Relaxed structures: I4/mcm Ta2Si(101) on Pm-3m Ca3SnO(110)

4 cells of Ta2Si(101) on 3 of Ca3SnO(110), with [10-1] along [1-11]; the film is strained by +4.7% and −4.3% in the plane and +0.5% along its normal. The learned potential PET-MAD placed the film on the substrate, for up to three pairs of terminations. DFT then relaxed up to 6 Å on each side of the interface, with the rest of the substrate held and the rest of the film rigid, and the same atoms of each slab alone.

The interface (63 Ca, 21 O, 24 Si, 21 Sn and 48 Ta atoms), relaxed in r2SCAN+rVV10:
177
Lattice="4.8088 6.8006 0 -9.6175 6.8006 0 0 0 50.4" pbc="T T F"
Ca -7.22 5.445 7.677
Ca -2.411 5.445 7.677
Ca 2.397 5.445 7.677
Ca -0.003 3.309 8.986
O -2.411 3.603 9.03
O 2.398 3.603 9.03
Ca -4.812 10.11 8.986
Ca -0.003 10.11 8.986
O -2.411 10.403 9.03
Sn -4.813 6.731 9.082
Sn -0.004 6.731 9.082
Sn -4.813 13.532 9.082
Ca -7.214 8.42 10.518
Ca -2.405 8.42 10.518
Ca 2.404 8.42 10.518
Ca -2.405 5.021 10.861
Ca 2.404 5.021 10.861
Ca -2.405 11.822 10.861
Ca -0.001 0.031 12.423
Sn -0.003 3.364 12.441
Ca -4.81 6.832 12.423
Ca -0.001 6.832 12.423
Sn -4.811 10.164 12.441
Sn -0.003 10.164 12.441
O -7.216 6.799 12.454
O -2.407 6.799 12.454
O 2.401 6.799 12.454
Ca -2.404 1.7 14.112
Ca -7.213 5.1 14.112
Ca -2.404 5.101 14.112
Ca 2.404 5.1 14.112
Ca -7.213 8.501 14.112
Ca -2.404 8.501 14.112
Sn 0 0 15.812
Ca -4.809 3.4 15.812
O -2.404 3.4 15.812
Ca 0 3.4 15.812
O 2.404 3.4 15.812
Sn -4.809 6.801 15.812
Sn 0 6.801 15.812
Ca -4.809 10.201 15.812
O -2.404 10.201 15.812
Ca -2.404 1.7 17.512
Ca -7.213 5.1 17.512
Ca -2.404 5.101 17.512
Ca 2.404 5.1 17.512
Ca -7.213 8.501 17.512
Ca -2.404 8.501 17.512
Ca 0 0 19.213
Sn -4.809 3.4 19.213
Sn 0 3.4 19.213
O -7.213 6.801 19.213
Ca -4.809 6.801 19.213
O -2.404 6.801 19.213
Ca 0 6.801 19.213
O 2.404 6.801 19.213
Sn -4.809 10.201 19.213
Ca -2.404 1.7 20.913
Ca -7.213 5.101 20.913
Ca -2.404 5.101 20.913
Ca 2.404 5.1 20.913
Ca -7.213 8.501 20.913
Ca -2.404 8.501 20.913
Sn 0 0 22.613
Ca -4.809 3.4 22.613
O -2.404 3.4 22.613
Ca 0 3.4 22.613
O 2.404 3.4 22.613
Sn -4.809 6.801 22.613
Sn 0 6.801 22.613
Ca -4.809 10.201 22.613
O -2.404 10.201 22.613
Ca -2.404 1.7 24.313
Ca -7.213 5.1 24.313
Ca -2.404 5.101 24.313
Ca 2.404 5.1 24.313
Ca -7.213 8.501 24.313
Ca -2.404 8.501 24.313
Sn -0.002 3.39 26.001
Ca -9.584 6.835 26.043
O -7.182 6.804 25.99
Ca -4.803 6.848 26.002
O -2.411 6.792 26.007
Ca -0.015 6.813 26.026
O 2.402 6.798 25.999
Sn -4.798 10.191 25.974
Sn 0.002 10.152 25.993
Ca 2.407 4.983 27.544
Ca -2.366 11.807 27.545
Ca -2.453 4.983 27.629
Ca 2.484 8.422 27.836
Ca -2.464 8.466 27.842
Ca -7.146 8.503 27.93
O -2.505 3.389 29.184
O 2.459 3.599 29.244
O -2.324 10.31 29.188
Sn -9.489 6.789 29.399
Ca -0.005 9.775 29.476
Sn -0.198 6.527 29.578
Sn -4.718 7.009 29.572
Ca -4.787 10.209 29.576
Ca 0.067 3.202 29.668
Ca -6.986 5.186 30.675
Ca 2.457 5.466 30.707
Ca -2.69 4.888 30.856
Si 0.398 7.746 32.34
Ta 0.035 0.097 32.433
Si 0.371 2.678 32.63
Ta -0.162 5.203 32.58
Ta -5.03 8.447 32.575
Si -4.646 5.946 32.685
Si -4.52 11.1 32.659
Ta -0.269 10.133 32.752
Ta -2.258 7.549 33.133
Ta -2.257 2.491 33.169
Ta 2.446 4.139 33.428
Ta -7.194 5.855 33.488
Ta 1.997 6.676 34.294
Ta -2.796 4.918 34.362
Ta -7.564 8.339 34.389
Ta -2.763 9.939 34.377
Si -0.569 1.304 34.689
Si -0.589 6.436 34.744
Si -5.357 4.731 34.827
Si -5.339 9.801 34.754
Ta 0.095 3.861 35.083
Ta -4.69 7.29 35.09
Ta 0.132 9.002 35.088
Ta -4.725 12.364 35.087
Ta -2.194 2.523 36.383
Ta 2.592 4.197 36.393
Ta -7.049 5.879 36.411
Ta -2.217 7.604 36.389
Si -1.539 5.091 36.694
Si 3.251 6.787 36.673
Si -6.351 8.468 36.709
Si -1.537 10.164 36.715
Ta 0.66 1.46 37.027
Ta 0.672 6.557 37.036
Ta -4.134 9.955 37.041
Ta -4.13 4.855 37.075
Ta 0.143 3.909 38.332
Ta -4.666 7.31 38.332
Ta 0.143 9.01 38.332
Ta -4.666 12.41 38.332
Si -2.466 3.727 38.682
Si 2.342 5.427 38.682
Si -7.275 7.127 38.682
Si -2.466 8.827 38.682
Ta -1.765 6.314 39.021
Ta 3.044 8.014 39.021
Ta -6.574 9.714 39.021
Ta -1.765 11.414 39.021
Ta 0.694 1.519 40.299
Ta -4.115 4.919 40.299
Ta 0.694 6.619 40.299
Ta -4.115 10.019 40.299
Si 1.376 4.059 40.602
Si -3.432 7.459 40.602
Si 1.376 9.159 40.602
Si -3.432 12.56 40.602
Ta -1.22 3.923 40.966
Ta 3.589 5.623 40.966
Ta -6.029 7.324 40.966
Ta -1.22 9.024 40.966
Ta -1.692 1.276 42.131
Ta -6.501 4.676 42.131
Ta -1.692 6.376 42.131
Ta -6.501 9.777 42.131
Ta -3.621 3.8 42.673
Ta 1.187 5.5 42.673
Ta -8.43 7.2 42.673
Ta -3.621 8.9 42.673
Si 0.488 2.877 42.759
Si -4.321 6.277 42.759
Si 0.488 7.978 42.759
Si -4.321 11.378 42.759

The strained slab of I4/mcm Ta2Si(101) alone (24 Si and 48 Ta atoms), relaxed in r2SCAN+rVV10:
72
Lattice="4.8088 6.8006 0 -9.6175 6.8006 0 0 0 24" pbc="T T F"
Si 0.376 2.608 6.88
Si -4.433 6.008 6.88
Si 0.376 7.708 6.88
Si -4.433 11.109 6.88
Ta -0.302 5.082 6.986
Ta 4.509 6.782 6.985
Ta -5.11 8.482 6.986
Ta -0.3 10.183 6.985
Ta -2.263 2.479 7.503
Ta 2.545 4.179 7.503
Ta -7.072 5.879 7.503
Ta -2.263 7.579 7.503
Ta -2.776 4.907 8.679
Ta 2.033 6.607 8.679
Ta -7.585 8.307 8.679
Ta -2.776 10.007 8.679
Si -0.57 1.356 9.062
Si -5.378 4.757 9.062
Si -0.57 6.457 9.062
Si -5.378 9.857 9.062
Ta 0.134 3.907 9.357
Ta -4.675 7.307 9.357
Ta 0.134 9.007 9.357
Ta -4.675 12.408 9.357
Ta -2.201 2.527 10.696
Ta 2.608 4.227 10.697
Ta -7.01 5.928 10.696
Ta -2.201 7.628 10.697
Si -1.518 5.1 10.994
Si 3.291 6.8 10.994
Si -6.327 8.5 10.994
Si -1.518 10.2 10.994
Ta 0.694 1.485 11.342
Ta -4.115 4.885 11.342
Ta 0.694 6.585 11.342
Ta -4.115 9.985 11.342
Ta 0.173 3.939 12.63
Ta -4.636 7.339 12.63
Ta 0.173 9.039 12.63
Ta -4.636 12.44 12.63
Si -2.437 3.756 12.979
Si 2.372 5.456 12.979
Si -7.246 7.156 12.979
Si -2.437 8.857 12.979
Ta -1.735 1.243 13.318
Ta -6.544 4.643 13.318
Ta -1.735 6.343 13.318
Ta -6.544 9.743 13.318
Ta 0.723 1.548 14.597
Ta -4.085 4.948 14.597
Ta 0.723 6.648 14.597
Ta -4.085 10.049 14.597
Si 1.406 4.088 14.9
Si -3.403 7.489 14.9
Si 1.406 9.189 14.9
Si -3.403 12.589 14.9
Ta -1.19 3.953 15.263
Ta 3.618 5.653 15.263
Ta -5.999 7.353 15.263
Ta -1.19 9.053 15.263
Ta -1.663 1.306 16.428
Ta -6.471 4.706 16.428
Ta -1.663 6.406 16.428
Ta -6.471 9.806 16.428
Ta -3.592 3.829 16.971
Ta 1.217 5.53 16.971
Ta -8.401 7.23 16.971
Ta -3.592 8.93 16.971
Si 0.518 2.906 17.056
Si -4.291 6.307 17.056
Si 0.518 8.007 17.056
Si -4.291 11.407 17.056
